Relaxed structures: I41/amd TiO2(112) on Pa-3 PtP2(110)

3 cells of TiO2(112) on 2 of PtP2(110), with [11-1] along [001]; the film is strained by +4.6% and +0.6% in the plane and −2.8% along its normal. The learned potential PET-MAD placed the film on the substrate, for up to three pairs of terminations. DFT then relaxed up to 6 Å on each side of the interface, with the rest of the substrate held and the rest of the film rigid, and the same atoms of each slab alone.

The strained slab of I41/amd TiO2(112) alone (96 O and 48 Ti atoms), relaxed in r2SCAN+rVV10:
144
Lattice="5.7128 0 0 0 16.1584 0 0 0 30.72" pbc="T T F"
O 4.613 1.313 6.527
O 1.758 2.466 6.53
O 4.612 6.699 6.527
O 1.757 7.852 6.53
O 4.613 12.086 6.527
O 1.758 13.239 6.53
Ti 3.068 1.47 7.472
Ti 0.212 2.305 7.472
Ti 3.068 6.856 7.472
Ti 0.212 7.691 7.472
Ti 3.068 12.242 7.472
Ti 0.212 13.078 7.472
O 1.069 1.099 8.441
O 3.926 2.671 8.448
O 1.069 6.485 8.441
O 3.926 8.057 8.448
O 1.069 11.871 8.442
O 3.926 13.442 8.448
O 0.374 3.855 8.725
O 3.233 5.305 8.726
O 0.374 9.241 8.725
O 3.233 10.691 8.725
O 0.374 14.628 8.725
O 3.233 16.077 8.725
Ti 4.374 4.023 9.709
Ti 1.518 5.138 9.71
Ti 4.374 9.409 9.709
Ti 1.518 10.524 9.71
Ti 4.373 14.795 9.709
Ti 1.518 15.911 9.71
O 2.564 3.851 10.617
O 5.423 5.307 10.62
O 2.564 9.237 10.617
O 5.423 10.693 10.62
O 2.564 14.623 10.616
O 5.423 16.079 10.62
O 1.812 1.141 11.056
O 4.672 2.639 11.063
O 1.812 6.527 11.056
O 4.672 8.025 11.063
O 1.812 11.913 11.056
O 4.672 13.412 11.063
Ti 0.03 1.26 11.961
Ti 2.887 2.515 11.962
Ti 0.03 6.647 11.961
Ti 2.887 7.901 11.962
Ti 0.03 12.033 11.961
Ti 2.887 13.287 11.962
O 3.955 1.152 12.868
O 1.106 2.61 12.88
O 3.955 6.538 12.868
O 1.106 7.996 12.88
O 3.955 11.924 12.868
O 1.106 13.382 12.88
O 3.185 3.862 13.311
O 0.336 5.317 13.325
O 3.185 9.248 13.311
O 0.336 10.704 13.325
O 3.185 14.634 13.311
O 0.336 16.09 13.325
Ti 1.403 3.954 14.227
Ti 4.26 5.208 14.228
Ti 1.403 9.34 14.227
Ti 4.26 10.594 14.228
Ti 1.403 14.726 14.227
Ti 4.26 15.98 14.228
O 5.329 3.845 15.134
O 2.479 5.303 15.147
O 5.329 9.231 15.134
O 2.479 10.689 15.147
O 5.329 14.617 15.134
O 2.479 16.075 15.147
O 4.558 1.169 15.578
O 1.709 2.624 15.591
O 4.558 6.555 15.578
O 1.709 8.011 15.591
O 4.558 11.941 15.578
O 1.709 13.397 15.591
Ti 2.776 1.26 16.494
Ti 5.633 2.515 16.495
Ti 2.776 6.647 16.494
Ti 5.633 7.901 16.495
Ti 2.776 12.033 16.494
Ti 5.633 13.287 16.495
O 0.989 1.152 17.401
O 3.852 2.61 17.413
O 0.989 6.538 17.401
O 3.852 7.996 17.413
O 0.989 11.924 17.401
O 3.852 13.382 17.413
O 0.218 3.862 17.844
O 0.218 9.248 17.844
O 0.218 14.634 17.844
O 3.082 5.317 17.858
O 3.082 10.704 17.858
O 3.082 16.09 17.858
Ti 4.149 3.954 18.761
Ti 1.294 5.208 18.761
Ti 4.149 9.34 18.761
Ti 1.294 10.594 18.761
Ti 4.149 14.726 18.761
Ti 1.294 15.98 18.761
O 2.372 3.827 19.654
O 5.234 5.334 19.66
O 2.372 9.213 19.654
O 5.234 10.72 19.66
O 2.372 14.599 19.654
O 5.234 16.106 19.66
O 1.621 1.153 20.102
O 4.478 2.632 20.106
O 1.621 6.539 20.102
O 4.478 8.018 20.106
O 1.621 11.925 20.102
O 4.478 13.404 20.106
Ti 5.533 1.35 21.004
Ti 2.676 2.427 21.005
Ti 5.533 6.736 21.004
Ti 2.676 7.814 21.005
Ti 5.533 12.123 21.004
Ti 2.676 13.2 21.005
O 3.803 1.136 21.961
O 0.949 2.644 21.962
O 3.803 6.522 21.961
O 0.949 8.031 21.962
O 3.803 11.908 21.961
O 0.949 13.417 21.962
O 0.257 0.024 22.302
O 3.114 3.76 22.298
O 0.257 5.41 22.302
O 3.114 9.147 22.298
O 0.257 10.796 22.302
O 3.114 14.533 22.298
Ti 1.147 4.188 23.231
Ti 4.003 4.978 23.23
Ti 1.147 9.574 23.231
Ti 4.003 10.364 23.23
Ti 1.147 14.96 23.231
Ti 4.003 15.75 23.23
O 5.323 3.982 24.182
O 2.465 5.186 24.182
O 5.323 9.368 24.182
O 2.465 10.572 24.182
O 5.323 14.754 24.182
O 2.465 15.958 24.182
